Relaxed point defects in CdAl4As4S (R3m)

Each is one defect in a periodic cell, named by the atoms that it adds and removes. Nearby atoms may have rearranged, and its site needn't be the most stable one. Unless it was free, the lattice is the bulk crystal's, which may come from another functional.

One S vacancy (Al64As64Cd16S15), relaxed in r2SCAN+rVV10:
159
Lattice="-16.0684 0 0 -8.0342 -13.9156 0 -8.0342 4.6386 16.5098" pbc="T T T"
Cd -10.02 -10.389 0.002
Cd -6.046 -10.374 0.002
Cd -13.985 -3.501 0.002
Cd -2.069 -3.491 0.004
Cd -12.014 -0.057 0.003
Cd -4.069 -0.06 0.002
Cd -8.034 -6.437 0.165
Cd -9.577 -3.763 0.176
Cd -6.484 -3.746 0.166
S -20.106 -11.614 1.076
S -16.078 -11.618 1.088
S -12.035 -11.616 1.074
S -8.03 -11.598 1.093
S -18.086 -8.114 1.088
S -14.05 -8.124 1.088
S -9.94 -8.028 1.061
S -6.123 -8.018 1.061
S -16.066 -4.621 1.075
S -11.908 -4.609 1.063
S -4.158 -4.604 1.062
S -10.016 -1.315 1.062
S -6.066 -1.302 1.063
S -14.06 -1.173 1.093
S -2.015 -1.162 1.093
Al -8.038 -4.641 3.246
Al -20.092 -11.604 3.339
Al -12.051 -11.604 3.338
Al -22.104 -8.118 3.318
Al -10.03 -8.123 3.319
Al -20.094 -4.629 3.319
Al -16.071 -4.637 3.34
Al -12.046 -4.639 3.32
Al -10.055 -1.178 3.317
Al -6.026 -1.174 3.32
Al -24.101 -11.603 3.355
Al -16.073 -11.602 3.351
Al -18.079 -8.12 3.352
Al -14.06 -8.125 3.352
Al -18.079 -1.16 3.355
Al -14.064 -1.167 3.354
As -24.101 -9.282 4.147
As -20.098 -9.279 4.125
As -12.04 -9.28 4.125
As -18.088 -5.791 4.126
As -14.056 -5.796 4.126
As -10.028 -5.796 4.1
As -6.044 -5.79 4.096
As -20.089 -2.318 4.15
As -12.057 -2.327 4.15
As -8.04 -2.34 4.099
As -10.05 1.142 4.125
As -6.026 1.145 4.126
As -16.071 -9.281 4.157
As -16.073 -2.323 4.15
As -18.08 1.159 4.151
As -14.06 1.153 4.15
Al -24.1 -9.288 6.61
Al -20.092 -9.285 6.594
Al -16.069 -9.281 6.627
Al -12.044 -9.284 6.594
Al -22.111 -5.792 6.585
Al -18.08 -5.795 6.595
Al -14.061 -5.798 6.596
Al -10.026 -5.796 6.587
Al -20.081 -2.318 6.611
Al -16.07 -2.323 6.613
Al -12.059 -2.323 6.612
Al -8.037 -2.344 6.585
Al -10.05 1.149 6.594
Al -18.076 1.158 6.613
Al -14.06 1.154 6.613
Al -6.02 1.153 6.596
As -26.11 -10.44 7.422
As -22.092 -10.444 7.422
As -18.086 -10.448 7.417
As -14.05 -10.443 7.419
As -24.101 -6.962 7.402
As -20.095 -6.958 7.384
As -12.045 -6.958 7.386
As -16.071 -6.95 7.42
As -22.096 -3.481 7.399
As -18.076 -3.482 7.422
As -14.065 -3.484 7.421
As -10.045 -3.485 7.4
As -20.084 0.001 7.422
As -16.07 -0.003 7.417
As -12.053 -0.003 7.422
As -8.034 -0.013 7.384
Al -22.096 -10.451 9.89
Al -18.086 -10.451 9.89
Al -26.106 -10.448 9.889
Al -14.046 -10.448 9.892
Al -24.102 -6.963 9.869
Al -20.093 -6.962 9.859
Al -12.043 -6.959 9.86
Al -16.069 -6.95 9.893
Al -22.094 -3.485 9.866
Al -18.074 -3.479 9.889
Al -14.064 -3.478 9.888
Al -10.042 -3.484 9.867
Al -20.076 -0.003 9.889
Al -16.068 -0.005 9.881
Al -12.058 -0.006 9.889
Al -8.031 -0.014 9.858
As -26.11 -8.121 10.674
As -22.096 -8.124 10.673
As -18.084 -8.121 10.676
As -14.053 -8.117 10.677
As -24.102 -4.643 10.669
As -20.087 -4.645 10.672
As -16.069 -4.625 10.723
As -12.05 -4.642 10.672
As -22.091 -1.166 10.672
As -18.07 -1.161 10.702
As -14.066 -1.161 10.701
As -10.04 -1.165 10.671
As -20.069 2.307 10.724
As -16.068 2.306 10.702
As -12.064 2.305 10.721
As -8.031 2.305 10.676
Al -26.107 -8.125 13.141
Al -22.097 -8.128 13.14
Al -18.082 -8.121 13.147
Al -14.052 -8.118 13.148
Al -24.1 -4.643 13.135
Al -20.082 -4.643 13.138
Al -12.05 -4.638 13.139
Al -22.087 -1.166 13.139
Al -10.043 -1.163 13.138
Al -8.029 2.308 13.147
Al -16.066 -4.609 13.207
Al -18.05 -1.152 13.175
Al -14.08 -1.149 13.173
Al -20.051 2.297 13.209
Al -16.069 2.284 13.175
Al -12.078 2.297 13.205
As -28.114 -9.281 13.938
As -24.103 -9.29 13.927
As -20.09 -9.283 13.937
As -16.066 -9.281 13.919
As -26.109 -5.8 13.921
As -22.093 -5.804 13.92
As -18.076 -5.8 13.935
As -14.055 -5.796 13.936
As -24.1 -2.323 13.92
As -20.078 -2.323 13.924
As -12.053 -2.318 13.924
As -22.086 1.151 13.937
As -10.042 1.153 13.937
As -16.065 -2.288 14.055
As -18.045 1.135 14.063
As -14.087 1.14 14.055
Cd -26.123 -5.802 16.497
Cd -22.095 -5.816 16.496
Cd -24.098 -2.317 16.496
Cd -20.063 -2.322 16.505
Cd -12.066 -2.306 16.505
Cd -16.085 4.604 16.508
Cd -8.033 4.633 16.499

One S vacancy (Al64As64Cd16S15, charge -1, atomic moments summing to 0.5 μB), relaxed in r2SCAN+rVV10:
159
Lattice="-16.0684 0 0 -8.0342 -13.9156 0 -8.0342 4.6386 16.5098" pbc="T T T"
Cd -10.013 -10.327 0.014
Cd -20.065 -6.96 0.005
Cd -11.98 -6.95 0.005
Cd -13.968 -3.503 0.01
Cd -11.994 -0.063 0.011
Cd -8.019 -0.075 0.01
Cd -4.102 -0.086 0.013
Cd -7.845 -6.435 0.061
Cd -6.385 -3.906 0.06
Cd -9.428 -3.841 0.492
S -20.085 -11.62 1.083
S -16.049 -11.638 1.086
S -12.016 -11.621 1.064
S -8.04 -11.587 1.094
S -18.048 -8.133 1.095
S -14.017 -8.122 1.086
S -6.053 -8.088 1.064
S -9.869 -7.974 1.059
S -16.046 -4.63 1.083
S -11.93 -4.623 1.086
S -4.055 -4.619 1.066
S -6.067 -1.386 1.059
S -10.01 -1.283 1.086
S -14.062 -1.164 1.092
S -2.02 -1.159 1.095
Al -8.219 -4.53 3.129
Al -20.098 -11.58 3.345
Al -16.067 -11.605 3.349
Al -12.05 -11.599 3.327
Al -22.111 -8.076 3.32
Al -14.055 -8.122 3.349
Al -10.029 -8.092 3.315
Al -12.072 -4.652 3.337
Al -20.132 -4.641 3.321
Al -16.093 -4.64 3.346
Al -6.043 -1.186 3.314
Al -10.047 -1.145 3.336
Al -24.103 -11.588 3.356
Al -18.076 -8.119 3.359
Al -18.084 -1.162 3.357
Al -14.061 -1.163 3.355
As -6.156 -5.722 4.025
As -18.091 -12.74 4.14
As -24.102 -9.265 4.143
As -20.106 -9.254 4.137
As -16.062 -9.284 4.149
As -12.034 -9.277 4.119
As -18.112 -5.792 4.139
As -14.086 -5.801 4.139
As -20.096 -2.322 4.143
As -12.054 -2.323 4.144
As -6.019 1.143 4.119
As -18.079 1.163 4.148
As -10.075 -5.798 4.159
As -16.075 -2.321 4.152
As -8.051 -2.293 4.162
As -14.062 1.162 4.151
Al -22.144 -5.77 6.518
Al -24.105 -9.278 6.604
Al -20.096 -9.268 6.602
Al -16.058 -9.284 6.616
Al -12.041 -9.28 6.591
Al -18.093 -5.794 6.603
Al -14.069 -5.801 6.603
Al -10.053 -5.799 6.609
Al -20.088 -2.315 6.604
Al -16.073 -2.32 6.614
Al -12.056 -2.32 6.602
Al -8.04 -2.311 6.611
Al -18.078 1.161 6.609
Al -14.062 1.16 6.613
Al -10.047 1.164 6.604
Al -6.019 1.152 6.591
As -26.11 -10.437 7.424
As -22.098 -10.436 7.423
As -18.081 -10.429 7.411
As -14.042 -10.447 7.419
As -24.107 -6.954 7.401
As -16.081 -6.958 7.412
As -12.062 -6.964 7.412
As -20.128 -6.935 7.371
As -22.099 -3.477 7.4
As -18.082 -3.475 7.425
As -14.062 -3.483 7.412
As -10.047 -3.477 7.414
As -20.083 0.002 7.424
As -16.072 0.001 7.42
As -12.051 0 7.414
As -8.034 0.012 7.413
Al -20.099 -6.953 9.847
Al -26.102 -10.451 9.892
Al -22.098 -10.451 9.893
Al -14.026 -10.456 9.898
Al -18.075 -10.437 9.877
Al -24.1 -6.961 9.867
Al -16.071 -6.961 9.879
Al -12.05 -6.967 9.877
Al -22.091 -3.482 9.867
Al -18.07 -3.47 9.894
Al -14.059 -3.484 9.877
Al -10.041 -3.481 9.875
Al -20.069 -0.001 9.892
Al -16.068 -0.002 9.886
Al -12.047 -0.001 9.878
Al -8.026 0.002 9.876
As -26.105 -8.123 10.68
As -22.093 -8.121 10.675
As -18.089 -8.112 10.675
As -14.058 -8.127 10.682
As -24.097 -4.642 10.674
As -20.083 -4.641 10.675
As -16.064 -4.642 10.692
As -12.047 -4.644 10.677
As -22.086 -1.163 10.677
As -18.067 -1.153 10.722
As -14.053 -1.165 10.672
As -10.035 -1.16 10.677
As -20.052 2.3 10.75
As -16.069 2.307 10.719
As -12.045 2.316 10.692
As -8.023 2.322 10.681
Al -22.094 -8.13 13.144
Al -24.093 -4.643 13.142
Al -20.075 -4.634 13.145
Al -12.041 -4.635 13.146
Al -22.074 -1.166 13.149
Al -14.071 -1.15 13.14
Al -10.037 -1.165 13.146
Al -8.007 2.313 13.15
Al -26.095 -8.13 13.152
Al -18.079 -8.115 13.151
Al -14.04 -8.132 13.15
Al -16.057 -4.63 13.166
Al -18.035 -1.119 13.208
Al -16.082 2.262 13.206
Al -12.05 2.308 13.165
Al -19.987 2.264 13.252
As -28.098 -9.295 13.942
As -24.092 -9.299 13.936
As -20.084 -9.282 13.94
As -16.061 -9.277 13.925
As -26.1 -5.803 13.927
As -22.084 -5.804 13.924
As -18.07 -5.795 13.94
As -14.045 -5.807 13.928
As -24.09 -2.322 13.926
As -20.062 -2.317 13.932
As -12.049 -2.315 13.93
As -22.065 1.152 13.941
As -10.023 1.157 13.929
As -16.051 -2.326 13.976
As -14.043 1.153 13.976
As -18.011 1.123 14.227
Cd -16.076 -9.271 16.503
Cd -26.096 -5.823 16.506
Cd -22.076 -5.815 16.502
Cd -14.062 -5.774 16.505
Cd -24.069 -2.321 16.504
Cd -10.055 1.156 16.506
